Relaxed point defects in BeMgSn2As4 (I-4)

Each is one defect in a periodic cell, named by the atoms that it adds and removes. Nearby atoms may have rearranged, and its site needn't be the most stable one. Unless it was free, the lattice is the bulk crystal's, which may come from another functional.

One interstitial As atom (As25Be6Mg6Sn12, charge -2, atomic moments summing to 0.5 μB), loosely relaxed in r2SCAN:
49
Lattice="2.9045 -8.7134 -5.8831 2.9045 8.7134 -5.8831 8.7134 -2.9045 5.8831" pbc="T T T"
Be 5.834 -0.06 -11.593
Mg 5.71 -2.893 -8.763
Mg 5.788 2.897 -8.787
As 4.166 4.204 -7.252
As 7.422 -4.065 -7.214
As 10.054 -1.549 -7.243
As 7.383 1.619 -7.214
As 4.242 -1.569 -7.124
Sn 5.824 -5.798 -5.946
Be 8.6 -2.637 -5.938
Be 2.939 -2.925 -5.843
Sn 11.66 -0.008 -5.8
Sn 5.779 0.055 -5.761
As 7.427 -7.373 -4.515
As 4.205 -4.251 -4.491
As 9.68 -3.937 -4.524
As 7.409 -1.496 -4.462
As 4.132 1.628 -4.504
As 9.986 1.594 -4.488
As 7.426 4.228 -4.534
As 13.217 -1.653 -4.424
As 4.213 7.314 -4.424
As 11.953 -6.05 -4.034
Mg 8.956 -5.897 -3.033
Sn 5.813 -8.672 -2.933
Sn 5.863 -2.968 -2.937
Sn 11.574 -3.03 -2.949
Mg 2.896 -0.021 -2.93
Mg 8.69 0.062 -2.86
Sn 5.734 2.983 -2.948
As 10.431 4.757 -1.461
As 7.219 -4.619 -1.411
As 4.524 -1.32 -1.393
As 10.292 -1.313 -1.394
As 6.981 1.308 -1.417
As 10.38 -7.203 -1.323
As 1.313 1.084 -1.222
Sn 8.284 3.426 -0.418
Be 11.605 -0.076 -0.079
Be 5.834 -5.805 -0.009
Sn 2.893 -2.911 -0.02
Sn 8.703 -2.912 -0.027
Be 5.754 0.026 -0.009
As 10.33 -4.504 1.346
As 7.082 -1.29 1.3
As 10.732 0.809 1.746
Mg 5.793 -2.843 2.897
Sn 8.689 -5.751 2.95
Sn 8.759 -0.222 3.022

One interstitial Mg atom (As24Be6Mg7Sn12, charge +2), relaxed in r2SCAN:
49
Lattice="2.9045 -8.7134 -5.8831 2.9045 8.7134 -5.8831 8.7134 -2.9045 5.8831" pbc="T T T"
Be 5.817 -0.004 -11.737
Mg 5.802 -2.874 -8.853
Mg 5.809 2.885 -8.797
Sn 8.658 -0.075 -8.724
As 7.374 -4.241 -7.274
As 4.251 -1.657 -7.218
As 10.072 -1.643 -7.22
As 7.399 1.608 -7.215
As 4.242 4.191 -7.235
Sn 5.626 -5.829 -5.871
Be 8.752 -2.902 -5.854
Sn 5.838 -0.039 -5.87
Be 2.94 2.892 -5.883
Be 8.737 2.892 -5.867
Mg 8.735 -5.838 -5.837
Sn 11.622 -0.005 -5.844
As 4.194 1.531 -4.552
As 7.468 4.256 -4.554
As 7.325 -7.424 -4.475
As 4.147 -4.197 -4.479
As 10.129 -4.224 -4.472
As 7.437 -1.625 -4.508
As 13.243 -1.597 -4.507
As 10.017 1.588 -4.506
As 4.223 7.389 -4.53
Sn 5.831 2.896 -3.096
Mg 8.776 -0.055 -2.984
Sn 5.818 -2.917 -2.928
Mg 2.907 -0.009 -2.938
Mg 8.721 -5.817 -2.815
Sn 11.706 -2.862 -2.834
As 4.499 -1.286 -1.385
As 1.272 1.248 -1.397
As 7.191 1.301 -1.405
As 10.375 4.545 -1.402
As 10.318 -7.13 -1.328
As 7.121 -4.507 -1.337
As 10.299 -1.29 -1.333
Be 11.6 -5.797 0.024
Sn 2.925 -2.901 -0.02
Sn 8.708 -2.905 0.019
Be 5.79 -0.04 0.005
Sn 8.919 2.908 -0.007
As 10.33 -4.477 1.362
As 7.091 -1.311 1.358
As 10.385 1.265 1.399
Sn 8.758 -5.829 2.933
Mg 5.829 -2.901 2.945
Sn 8.69 -0.002 2.939

One interstitial Mg atom (As24Be6Mg7Sn12, charge +1, atomic moments summing to 0.5 μB), relaxed in r2SCAN:
49
Lattice="2.9045 -8.7134 -5.8831 2.9045 8.7134 -5.8831 8.7134 -2.9045 5.8831" pbc="T T T"
Be 5.819 -0.008 -11.718
Mg 5.808 -2.899 -8.839
Mg 5.816 2.901 -8.793
Sn 8.664 -0.067 -8.73
As 7.422 -4.21 -7.28
As 4.25 -1.661 -7.231
As 10.075 -1.64 -7.22
As 7.405 1.615 -7.219
As 4.223 4.182 -7.237
Sn 5.641 -5.834 -5.887
Be 2.904 -2.894 -5.869
Be 8.759 -2.885 -5.85
Sn 5.83 -0.035 -5.857
Be 2.924 2.886 -5.885
Be 8.735 2.892 -5.866
Mg 8.757 -5.831 -5.841
Sn 11.638 -0.002 -5.849
As 4.158 1.547 -4.557
As 7.374 -7.445 -4.459
As 4.145 -4.182 -4.478
As 7.448 -1.628 -4.509
As 13.255 -1.592 -4.494
As 10.024 1.596 -4.504
As 7.468 4.248 -4.547
As 4.216 7.38 -4.514
As 10.064 -4.178 -4.439
Sn 5.816 2.888 -3.099
Mg 8.764 -0.043 -2.985
Sn 5.821 -2.914 -2.93
Mg 2.893 -0.007 -2.941
Mg 8.72 -5.81 -2.808
Sn 11.694 -2.866 -2.844
As 4.489 -1.285 -1.389
As 1.247 1.21 -1.392
As 7.122 1.252 -1.439
As 10.404 4.581 -1.409
As 10.337 -7.123 -1.336
As 7.108 -4.513 -1.334
As 10.297 -1.276 -1.347
Sn 2.916 -2.909 -0.023
Sn 8.709 -2.902 0.016
Be 5.778 -0.043 -0.004
Sn 8.92 2.898 0.003
As 10.35 -4.489 1.346
As 7.077 -1.303 1.349
As 10.42 1.221 1.43
Sn 8.763 -5.807 2.936
Mg 5.837 -2.901 2.944
Sn 8.7 -0.023 2.941

One interstitial Sn atom (As24Be6Mg6Sn13, charge +4), loosely relaxed in r2SCAN:
49
Lattice="2.9045 -8.7134 -5.8831 2.9045 8.7134 -5.8831 8.7134 -2.9045 5.8831" pbc="T T T"
Be 5.799 0.018 -11.725
Mg 5.801 2.876 -8.85
Mg 5.837 -2.871 -8.822
Sn 8.609 -0.111 -8.675
As 4.273 -1.588 -7.268
As 4.224 4.188 -7.306
As 7.393 -4.171 -7.243
As 10.028 -1.68 -7.177
As 7.381 1.642 -7.234
Sn 5.756 -5.711 -5.926
Sn 5.809 0.028 -5.88
Sn 11.578 -0.009 -5.889
Be 2.954 2.908 -5.925
Sn 5.76 5.764 -5.899
Be 8.659 -2.926 -5.844
Be 8.67 2.878 -5.834
As 7.156 -7.559 -4.617
As 10.092 -4.264 -4.571
As 4.07 -4.214 -4.594
As 13.21 -1.582 -4.554
As 7.397 -1.577 -4.519
As 4.211 1.62 -4.543
As 10.002 1.606 -4.542
As 7.413 4.247 -4.524
As 4.201 7.399 -4.55
Sn 5.709 -2.872 -3.052
Mg 2.886 0.029 -3.043
Mg 8.742 -0.012 -2.978
Sn 5.779 2.958 -2.952
Sn 11.671 -2.889 -2.912
Mg 8.607 -5.473 -2.577
As 4.348 -1.358 -1.473
As 10.455 4.648 -1.546
As 10.342 -7.141 -1.43
As 10.33 -1.245 -1.41
As 7.111 1.323 -1.366
As 1.396 1.206 -1.3
As 6.902 -4.311 -1.229
Be 5.642 -0.164 -0.181
Sn 8.988 3.01 -0.156
Be 11.624 -5.701 -0.075
Sn 8.738 -2.812 -0.078
As 10.309 -4.437 1.255
As 10.428 1.343 1.319
As 7.132 -1.238 1.384
Sn 6.824 1.571 1.439
Sn 8.786 -5.818 2.846
Mg 5.744 -2.856 2.922
Sn 8.94 -0.058 2.997

One interstitial Sn atom (As24Be6Mg6Sn13, charge +2), loosely relaxed in r2SCAN:
49
Lattice="2.9045 -8.7134 -5.8831 2.9045 8.7134 -5.8831 8.7134 -2.9045 5.8831" pbc="T T T"
Mg 5.757 -2.918 -8.846
Mg 5.784 2.908 -8.835
Sn 8.619 -0.058 -8.75
As 7.376 -4.147 -7.26
As 4.231 -1.594 -7.281
As 4.186 4.205 -7.287
As 10.013 -1.631 -7.227
As 7.356 1.633 -7.243
Sn 5.825 -5.706 -5.856
Be 2.932 -2.868 -5.931
Be 8.659 -2.868 -5.878
Sn 5.765 0.027 -5.896
Sn 11.593 -0.008 -5.892
Be 8.653 2.886 -5.852
Sn 5.764 5.786 -5.901
Be 2.949 -8.681 -5.834
As 10.013 -4.197 -4.572
As 4.131 1.619 -4.571
As 9.992 1.599 -4.551
As 7.305 -7.406 -4.452
As 4.143 -4.201 -4.532
As 7.375 -1.557 -4.535
As 13.225 -1.573 -4.542
As 7.377 4.219 -4.529
As 4.174 7.356 -4.518
Sn 5.76 -2.865 -2.972
Sn 11.632 -2.894 -2.957
Mg 2.916 -0.013 -3.023
Mg 8.709 -0.002 -2.986
Sn 5.714 2.943 -2.983
Mg 8.63 5.832 -2.979
Mg 8.538 -5.639 -2.753
As 10.489 4.727 -1.57
As 7.113 1.351 -1.453
As 10.333 -7.144 -1.384
As 4.414 -1.309 -1.404
As 10.285 -1.278 -1.419
As 6.983 -4.412 -1.272
As 1.52 1.201 -1.233
Sn 8.885 3.168 -0.291
Sn 8.738 -2.893 -0.052
Be 5.687 -0.087 -0.055
Be 11.575 0.029 -0.052
As 10.34 -4.488 1.279
As 10.265 1.375 1.273
As 7.145 -1.361 1.385
Sn 7.177 1.518 1.428
Sn 8.758 -5.808 2.846
Sn 8.915 -0.164 3.092

One interstitial Sn atom (As24Be6Mg6Sn13, charge +1, atomic moments summing to 0.6 μB), loosely relaxed in r2SCAN:
49
Lattice="2.9045 -8.7134 -5.8831 2.9045 8.7134 -5.8831 8.7134 -2.9045 5.8831" pbc="T T T"
Mg 5.723 -2.963 -8.839
Sn 8.609 -0.037 -8.753
Mg 5.772 2.933 -8.811
As 4.222 -1.594 -7.283
As 4.137 4.21 -7.277
As 7.376 -4.124 -7.242
As 10.01 -1.599 -7.214
As 7.34 1.638 -7.225
Be 2.944 -2.892 -5.933
Be 8.667 -2.847 -5.865
Sn 5.746 0.028 -5.877
Sn 11.609 0.012 -5.868
Be 8.659 2.895 -5.851
Sn 5.736 5.758 -5.889
Be 2.976 -8.667 -5.791
Sn 5.847 -5.717 -5.836
As 10.02 -4.18 -4.596
As 4.104 1.634 -4.561
As 4.158 -4.201 -4.518
As 7.375 -1.553 -4.529
As 13.228 -1.566 -4.511
As 9.996 1.621 -4.524
As 7.368 4.209 -4.508
As 4.157 7.327 -4.485
As 7.332 -7.41 -4.436
Sn 5.78 -2.889 -2.955
Sn 11.608 -2.895 -2.958
Mg 2.905 -0.016 -3.007
Mg 8.692 0.013 -2.976
Sn 5.692 2.936 -2.955
Mg 8.629 -5.703 -2.809
As 10.592 4.917 -1.661
As 6.988 1.234 -1.483
As 10.349 -7.168 -1.372
As 4.383 -1.359 -1.399
As 10.263 -1.279 -1.417
As 7.032 -4.48 -1.313
As 1.532 1.183 -1.188
Sn 8.971 3.257 -0.414
Sn 8.725 -2.908 -0.053
Be 5.605 -0.09 -0.055
Be 11.538 0.015 -0.039
As 10.371 -4.489 1.258
As 10.222 1.319 1.296
Sn 7.309 1.511 1.269
As 7.14 -1.338 1.356
Sn 8.765 -5.744 2.855
Mg 5.71 -2.835 2.886
Sn 8.903 -0.207 3.13

As in place of one Mg atom (As25Be6Mg5Sn12, charge +3), loosely relaxed in r2SCAN:
48
Lattice="2.9045 -8.7134 -5.8831 2.9045 8.7134 -5.8831 8.7134 -2.9045 5.8831" pbc="T T T"
Mg 5.825 -2.944 -8.827
As 5.795 2.892 -8.834
As 7.335 1.605 -7.318
As 4.254 4.191 -7.338
As 7.399 -4.2 -7.231
As 4.218 -1.726 -7.209
As 9.995 -1.582 -7.213
Be 2.991 -8.69 -5.855
Sn 5.858 -5.886 -5.908
Be 8.696 -2.905 -5.872
Sn 5.702 -0.043 -5.859
As 10.075 -4.181 -4.565
As 7.372 -1.609 -4.554
As 9.918 1.589 -4.567
As 7.491 -7.369 -4.517
As 4.191 -4.281 -4.452
As 4.178 1.582 -4.513
As 7.42 4.243 -4.484
As 4.203 7.35 -4.537
As 13.211 -1.564 -4.449
Sn 5.861 -8.733 -3.036
Mg 8.76 -5.75 -2.959
Mg 8.682 -0.031 -2.963
Sn 5.823 -2.872 -2.856
Mg 2.892 -0.009 -2.938
Sn 5.803 2.887 -2.929
Mg 8.721 5.835 -2.894
Sn 11.582 -2.972 -2.825
As 10.321 -7.109 -1.407
As 7.155 -4.516 -1.372
As 10.269 -1.298 -1.372
As 4.505 -1.235 -1.353
As 1.327 1.29 -1.369
As 7.142 1.28 -1.377
As 10.325 4.513 -1.325
Sn 8.679 -8.631 -0.041
Be 11.511 -5.865 0.043
Be 5.766 -5.7 -0.023
Sn 2.99 -2.879 0.001
Sn 8.685 -2.881 0.021
Be 11.628 -0.091 -0.029
Be 5.854 0.013 0.018
Sn 8.729 2.874 -0.021
As 10.317 -4.466 1.344
As 10.38 1.318 1.307
As 7.098 -1.312 1.387
Sn 8.655 -5.752 2.842
Sn 8.763 -0.007 2.905

As in place of one Mg atom (As25Be6Mg5Sn12, charge +1), relaxed in r2SCAN:
48
Lattice="2.9045 -8.7134 -5.8831 2.9045 8.7134 -5.8831 8.7134 -2.9045 5.8831" pbc="T T T"
Mg 5.822 -2.912 -8.831
As 5.812 2.909 -8.814
As 7.419 -4.185 -7.255
As 4.223 -1.656 -7.238
As 10.056 -1.627 -7.21
As 7.427 1.518 -7.244
As 4.129 4.233 -7.249
Be 2.96 -8.681 -5.874
Sn 5.848 -5.843 -5.917
Be 8.721 -2.91 -5.865
Sn 5.781 -0.042 -5.866
As 4.221 -4.237 -4.571
As 7.456 -7.39 -4.521
As 10.032 -4.216 -4.525
As 7.407 -1.616 -4.518
As 13.209 -1.58 -4.53
As 4.2 1.58 -4.532
As 9.964 1.589 -4.514
As 7.415 4.233 -4.526
As 4.207 7.392 -4.526
Sn 5.864 -8.761 -2.973
Mg 2.907 -0.003 -2.951
Mg 8.728 -5.788 -2.946
Sn 5.806 -2.918 -2.911
Sn 11.612 -2.92 -2.894
Mg 8.693 -0.017 -2.943
Sn 5.814 2.901 -2.947
As 10.309 -7.096 -1.386
As 7.126 -4.539 -1.363
As 4.487 -1.289 -1.371
As 10.278 -1.301 -1.365
As 1.331 1.296 -1.385
As 7.13 1.289 -1.372
As 10.293 4.561 -1.334
Sn 8.704 -8.653 -0.003
Be 5.787 -5.784 0.005
Be 11.562 -5.815 0
Sn 2.908 -2.903 -0.008
Sn 8.69 -2.907 0.002
Be 5.821 -0.002 -0.001
Be 11.597 -0.049 0.009
Sn 8.719 2.905 -0.013
As 10.348 1.331 1.334
As 10.315 -4.481 1.357
As 7.098 -1.316 1.363
Sn 8.666 -5.756 2.914
Mg 5.81 -2.893 2.948
Sn 8.732 0.007 2.919

As in place of one Mg atom (As25Be6Mg5Sn12, charge +2, atomic moments summing to 0.5 μB), relaxed in r2SCAN:
48
Lattice="2.9045 -8.7134 -5.8831 2.9045 8.7134 -5.8831 8.7134 -2.9045 5.8831" pbc="T T T"
Mg 5.822 -2.928 -8.828
As 5.804 2.901 -8.823
As 7.389 1.557 -7.277
As 4.182 4.223 -7.282
As 7.408 -4.191 -7.241
As 4.221 -1.689 -7.224
As 10.028 -1.603 -7.212
Be 2.975 -8.687 -5.866
Sn 5.854 -5.865 -5.914
Be 8.71 -2.905 -5.867
Sn 5.743 -0.043 -5.864
As 7.473 -7.382 -4.521
As 4.212 -4.256 -4.517
As 10.05 -4.199 -4.542
As 7.39 -1.61 -4.534
As 13.213 -1.575 -4.49
As 4.191 1.583 -4.524
As 9.943 1.589 -4.539
As 7.415 4.239 -4.504
As 4.205 7.37 -4.531
Sn 5.864 -8.751 -3.006
Mg 8.742 -5.772 -2.954
Mg 8.689 -0.023 -2.95
Sn 5.817 -2.897 -2.884
Sn 11.596 -2.945 -2.859
Mg 2.899 -0.006 -2.95
Sn 5.807 2.897 -2.937
As 10.312 -7.106 -1.398
As 7.14 -4.53 -1.369
As 4.494 -1.263 -1.366
As 10.274 -1.299 -1.367
As 1.33 1.291 -1.378
As 7.135 1.287 -1.375
As 10.308 4.54 -1.328
Sn 8.692 -8.644 -0.018
Be 11.539 -5.842 0.019
Be 5.777 -5.744 -0.008
Sn 2.95 -2.889 -0.002
Sn 8.688 -2.898 0.008
Be 11.611 -0.063 -0.009
Be 5.837 0.004 0.005
Sn 8.721 2.892 -0.015
As 10.315 -4.477 1.349
As 10.361 1.327 1.321
As 7.099 -1.316 1.372
Sn 8.658 -5.75 2.88
Sn 8.748 -0.002 2.911
Mg 5.814 -2.886 2.967

As in place of one Be atom (As25Be5Mg6Sn12, charge +3), relaxed in r2SCAN:
48
Lattice="2.9045 -8.7134 -5.8831 2.9045 8.7134 -5.8831 8.7134 -2.9045 5.8831" pbc="T T T"
Mg 5.703 -2.958 -8.766
As 7.423 -4.159 -7.277
As 10.017 -1.61 -7.253
As 4.224 -1.609 -7.211
As 7.397 1.623 -7.175
As 4.211 4.158 -7.237
Be 2.911 -2.905 -5.88
Be 8.692 -2.874 -5.871
Sn 5.874 -5.72 -5.818
Sn 5.8 -0.004 -5.844
As 7.442 -7.381 -4.535
As 4.197 -4.198 -4.519
As 9.993 -4.206 -4.546
As 7.423 -1.578 -4.515
As 4.182 1.591 -4.506
As 9.985 1.58 -4.502
As 7.439 4.197 -4.489
As 13.164 -1.48 -4.419
As 4.28 7.293 -4.417
Mg 2.972 -0.109 -3.006
Sn 5.849 -8.607 -2.885
Mg 3.023 -5.753 -2.873
Mg 8.718 -5.789 -2.944
Sn 11.569 -2.976 -2.89
Sn 5.844 -2.911 -2.939
Mg 8.705 -0.016 -2.935
Sn 5.797 2.896 -2.94
As 1.445 1.378 -1.476
As 10.182 4.421 -1.489
As 10.317 -7.084 -1.376
As 7.128 -4.54 -1.368
As 4.515 -1.303 -1.366
As 10.302 -1.287 -1.375
As 7.108 1.276 -1.385
Sn 8.661 -8.644 -0.074
Sn 2.981 -2.977 -0.062
Be 5.837 -5.789 0.027
Sn 8.712 -2.921 -0.043
As 0.005 -0.002 -0.011
Be 5.801 0.001 -0.005
Be 11.61 -0.042 0.008
Sn 8.638 2.836 0.057
As 10.325 -4.497 1.319
As 7.106 -1.325 1.298
As 10.335 1.299 1.346
Sn 8.792 -5.869 2.883
Mg 5.751 -2.797 2.867
Sn 8.637 0.027 2.881

As in place of one Be atom (As25Be5Mg6Sn12, charge +1), relaxed in r2SCAN:
48
Lattice="2.9045 -8.7134 -5.8831 2.9045 8.7134 -5.8831 8.7134 -2.9045 5.8831" pbc="T T T"
Mg 5.757 -2.96 -8.762
Sn 8.749 -0.016 -8.801
As 7.437 -4.174 -7.25
As 4.217 -1.586 -7.252
As 7.409 1.605 -7.269
As 10.05 -1.602 -7.206
As 4.233 4.167 -7.233
Sn 5.876 -5.762 -5.859
Be 2.918 -2.895 -5.896
Be 8.714 -2.868 -5.87
Sn 5.812 0.022 -5.898
As 2.957 -8.697 -5.83
As 7.426 -7.415 -4.522
As 4.202 -4.222 -4.539
As 9.972 -4.219 -4.526
As 7.416 -1.564 -4.533
As 4.204 1.6 -4.53
As 9.936 1.651 -4.491
As 7.512 4.14 -4.486
As 13.008 -1.412 -4.412
As 4.39 7.129 -4.417
Sn 5.831 -2.91 -2.958
Mg 2.991 -0.084 -3.009
Mg 2.934 -5.786 -2.929
Mg 8.708 -5.819 -2.947
Sn 11.528 -2.913 -2.89
Mg 8.7 0.002 -2.936
Sn 5.817 2.894 -2.936
As 1.493 1.422 -1.556
As 10.207 4.443 -1.493
As 10.299 -7.085 -1.361
As 7.132 -4.527 -1.378
As 4.51 -1.326 -1.36
As 7.105 1.27 -1.362
As 10.255 -1.279 -1.33
Sn 8.616 -8.607 0
Be 5.822 -5.808 -0.023
Sn 3.027 -3.034 -0.018
Sn 8.685 -2.91 0.001
Be 5.8 -0.007 -0.001
Be 11.6 -0.001 0.015
Sn 8.662 2.891 0.015
As 10.322 -4.496 1.33
As 7.085 -1.315 1.349
As 10.312 1.349 1.34
Sn 8.772 -5.852 2.914
Mg 5.754 -2.827 2.911
Sn 8.665 0.052 2.892

As in place of one Be atom (As25Be5Mg6Sn12, charge +2, atomic moments summing to 0.5 μB), relaxed in r2SCAN:
48
Lattice="2.9045 -8.7134 -5.8831 2.9045 8.7134 -5.8831 8.7134 -2.9045 5.8831" pbc="T T T"
Mg 5.726 -2.958 -8.76
As 7.431 -4.165 -7.264
As 4.219 -1.593 -7.23
As 10.038 -1.612 -7.229
As 7.41 1.612 -7.217
As 4.222 4.164 -7.234
As 2.923 -8.712 -5.871
Be 2.913 -2.898 -5.888
Be 8.704 -2.869 -5.87
Sn 5.806 0.012 -5.87
Sn 5.876 -5.738 -5.838
As 7.434 -7.398 -4.529
As 4.199 -4.209 -4.53
As 9.982 -4.214 -4.537
As 7.418 -1.57 -4.523
As 4.191 1.598 -4.52
As 9.969 1.603 -4.504
As 7.467 4.174 -4.494
As 13.092 -1.433 -4.395
As 4.34 7.215 -4.401
Mg 2.981 -0.094 -3.009
Sn 5.856 -8.666 -2.894
Mg 2.991 -5.762 -2.89
Mg 8.713 -5.805 -2.944
Sn 5.836 -2.911 -2.948
Sn 11.547 -2.943 -2.89
Mg 8.701 -0.005 -2.937
Sn 5.806 2.897 -2.939
As 1.474 1.405 -1.516
As 10.182 4.416 -1.505
As 10.311 -7.087 -1.369
As 7.13 -4.534 -1.373
As 4.511 -1.315 -1.365
As 10.276 -1.282 -1.354
As 7.101 1.27 -1.376
Sn 8.646 -8.636 -0.043
Be 5.832 -5.798 0.008
Sn 2.998 -2.999 -0.043
Sn 8.698 -2.915 -0.02
Be 5.799 -0.004 -0.004
Be 11.603 -0.019 0.01
Sn 8.646 2.858 0.032
As 10.321 -4.497 1.327
As 7.095 -1.32 1.324
As 10.323 1.327 1.342
Sn 8.778 -5.868 2.894
Mg 5.753 -2.817 2.884
Sn 8.656 0.04 2.883

Mg in place of one As atom (As23Be6Mg7Sn12, charge +1), loosely relaxed in r2SCAN:
48
Lattice="2.9045 -8.7134 -5.8831 2.9045 8.7134 -5.8831 8.7134 -2.9045 5.8831" pbc="T T T"
Sn 8.687 -0.03 -8.771
Mg 5.951 -2.908 -8.72
As 7.601 -4.33 -7.271
As 4.233 -1.58 -7.293
As 10.083 -1.613 -7.256
As 4.172 4.158 -7.308
As 7.396 1.638 -7.247
Sn 5.826 -5.786 -5.988
Be 2.909 -8.668 -5.876
Be 2.931 -2.87 -5.924
Be 8.763 -2.913 -5.861
Sn 5.768 0.018 -5.906
Sn 5.71 5.71 -5.867
As 7.415 -7.423 -4.571
As 4.227 -4.214 -4.585
As 4.187 1.633 -4.586
As 10.025 1.667 -4.55
As 10.101 -4.169 -4.525
As 7.426 -1.537 -4.538
As 13.249 -1.532 -4.526
As 7.428 4.222 -4.521
As 4.194 7.412 -4.527
Mg 2.943 -5.774 -2.97
Mg 8.772 -5.777 -3.021
Sn 5.839 -2.924 -2.995
Mg 2.888 0.076 -3.01
Mg 8.669 0.133 -3.025
Sn 6.004 2.603 -2.968
Sn 11.619 -2.812 -2.94
As 10.286 -7.056 -1.382
As 7.131 -4.549 -1.435
As 4.37 -1.391 -1.444
As 10.227 -1.182 -1.38
As 1.302 1.302 -1.398
As 10.346 4.587 -1.385
Mg 6.727 1.146 -0.527
Sn 8.734 -2.943 -0.108
Sn 8.724 -8.682 0.001
Be 5.809 -5.763 -0.02
Be 11.582 0.049 0.016
Sn 8.811 2.912 -0.025
Be 5.197 -0.674 0.458
As 7.202 -1.189 1.208
As 10.351 -4.46 1.319
As 10.457 1.413 1.427
Sn 8.74 -5.748 2.924
Mg 5.855 -2.86 2.887
Sn 8.789 0.12 2.95

Mg in place of one As atom (As23Be6Mg7Sn12, charge +3), loosely relaxed in r2SCAN:
48
Lattice="2.9045 -8.7134 -5.8831 2.9045 8.7134 -5.8831 8.7134 -2.9045 5.8831" pbc="T T T"
Mg 5.887 -2.912 -8.802
Sn 8.661 -0.033 -8.746
As 4.256 -1.6 -7.258
As 4.19 4.174 -7.294
As 7.487 -4.272 -7.206
As 10.07 -1.605 -7.245
As 7.396 1.656 -7.235
Sn 5.782 -5.835 -5.937
Be 2.938 -2.903 -5.917
Be 8.731 -2.874 -5.875
Sn 5.805 0.033 -5.902
Be 2.914 2.929 -5.896
Sn 5.716 5.761 -5.888
Be 2.928 -8.642 -5.849
As 7.389 -7.456 -4.551
As 4.207 -4.24 -4.569
As 10.028 -4.215 -4.564
As 10.03 1.685 -4.551
As 7.405 -1.55 -4.523
As 13.223 -1.543 -4.541
As 4.256 1.652 -4.509
As 7.473 4.3 -4.547
As 4.189 7.416 -4.526
Mg 8.856 -0.014 -3.1
Mg 2.922 -5.795 -2.957
Mg 8.734 -5.826 -3.003
Sn 5.826 -2.949 -2.992
Sn 11.66 -2.881 -2.963
Mg 2.902 0.072 -3.005
Sn 5.951 2.892 -2.949
As 4.414 -1.36 -1.46
As 10.389 4.635 -1.451
As 10.278 -7.053 -1.368
As 7.13 -4.553 -1.433
As 10.286 -1.258 -1.359
As 1.294 1.281 -1.417
Mg 6.736 1.049 -0.524
Sn 8.739 -2.977 -0.095
Sn 8.708 -8.672 0.002
Be 5.812 -5.758 -0.019
Sn 8.895 3.087 -0.015
Be 5.168 -0.706 0.496
As 7.209 -1.191 1.182
As 10.385 -4.462 1.313
As 10.34 1.337 1.343
Sn 8.778 -5.764 2.899
Mg 5.85 -2.793 2.884
Sn 8.718 0.08 2.978

Mg in place of one As atom (As23Be6Mg7Sn12, charge -1), relaxed in r2SCAN:
48
Lattice="2.9045 -8.7134 -5.8831 2.9045 8.7134 -5.8831 8.7134 -2.9045 5.8831" pbc="T T T"
Mg 5.992 -3.052 -8.761
Sn 8.675 0.009 -8.769
As 7.71 -4.473 -7.282
As 4.263 -1.681 -7.323
As 4.165 4.191 -7.308
As 10.035 -1.607 -7.221
As 7.357 1.606 -7.19
Sn 5.888 -5.866 -5.908
Be 2.959 -2.934 -5.91
Sn 5.765 -0.062 -5.902
Be 2.941 -8.662 -5.811
Be 8.783 -2.922 -5.833
Sn 11.553 0.03 -5.814
As 4.092 1.577 -4.684
As 7.413 4.371 -4.682
As 10.135 -4.27 -4.572
As 7.5 -7.519 -4.51
As 4.267 -4.249 -4.544
As 7.467 -1.519 -4.474
As 13.206 -1.549 -4.488
As 4.187 7.378 -4.494
As 9.898 1.628 -4.434
Sn 6.105 2.583 -3.374
Mg 8.792 -5.82 -2.985
Sn 5.85 -2.904 -2.956
Mg 2.906 0.051 -2.99
Mg 2.926 -5.791 -2.929
Sn 11.583 -2.881 -2.924
Mg 8.68 5.732 -2.877
Mg 8.252 0.342 -2.692
As 10.118 -1.197 -1.469
As 7.176 -4.549 -1.419
As 4.512 -1.245 -1.44
As 10.438 4.625 -1.361
As 10.298 -7.133 -1.345
As 1.337 1.268 -1.338
Mg 6.322 2.069 -0.623
Sn 8.93 2.84 -0.154
Sn 2.846 -2.847 -0.131
Be 11.522 -0.006 -0.089
Be 5.823 -5.749 -0.026
Sn 8.742 -2.921 -0.035
Be 5.756 -0.29 0.121
As 10.382 -4.498 1.311
As 7.134 -1.452 1.439
As 10.42 1.283 1.413
Sn 8.724 -5.756 2.902
Sn 8.736 -0.021 2.942

Mg in place of one As atom (As23Be6Mg7Sn12, charge -3), loosely relaxed in r2SCAN:
48
Lattice="2.9045 -8.7134 -5.8831 2.9045 8.7134 -5.8831 8.7134 -2.9045 5.8831" pbc="T T T"
Sn 8.623 -0.087 -8.859
Mg 5.893 -3.056 -8.769
Mg 5.733 2.99 -8.795
As 7.617 -4.474 -7.378
As 4.167 -1.651 -7.349
As 10.052 -1.631 -7.31
As 7.376 1.616 -7.311
As 4.076 4.136 -7.221
Be 8.782 -3.003 -6.017
Sn 5.767 -0.06 -5.984
Sn 11.499 0.044 -5.85
Be 14.467 -2.911 -5.835
Be 2.919 -2.826 -5.819
Sn 5.851 -5.804 -5.636
As 7.336 4.512 -4.937
As 7.531 -1.615 -4.724
As 4.095 1.498 -4.651
As 10.083 -4.293 -4.611
As 13.168 -1.528 -4.52
As 9.82 1.647 -4.482
As 4.083 7.324 -4.522
As 7.662 -7.618 -4.322
As 4.116 -3.993 -4.345
Sn 6.102 2.782 -3.462
Sn 5.983 -2.789 -2.964
Sn 11.51 -2.845 -2.966
Sn 11.595 2.865 -2.961
Mg 8.88 -5.828 -2.918
Mg 8.614 5.596 -2.945
Mg 8.1 0.212 -2.838
Mg 3.203 -0.121 -2.696
As 5.646 -0.479 -1.703
As 10.038 -1.197 -1.477
As 7.234 -4.526 -1.427
As 10.368 -7.13 -1.252
As 10.287 4.457 -1.328
As 1.417 1.175 -1.228
Mg 6.037 2.022 -0.706
Sn 2.803 -2.584 -0.501
Be 5.806 -5.696 -0.104
Be 11.483 -0.107 -0.072
Sn 8.75 2.667 -0.11
Sn 8.788 -2.945 0.086
Be 5.757 -0.481 0.451
As 10.373 1.208 1.432
As 10.451 -4.483 1.488
As 7.219 -1.512 1.635
Sn 8.83 -0.09 3.105
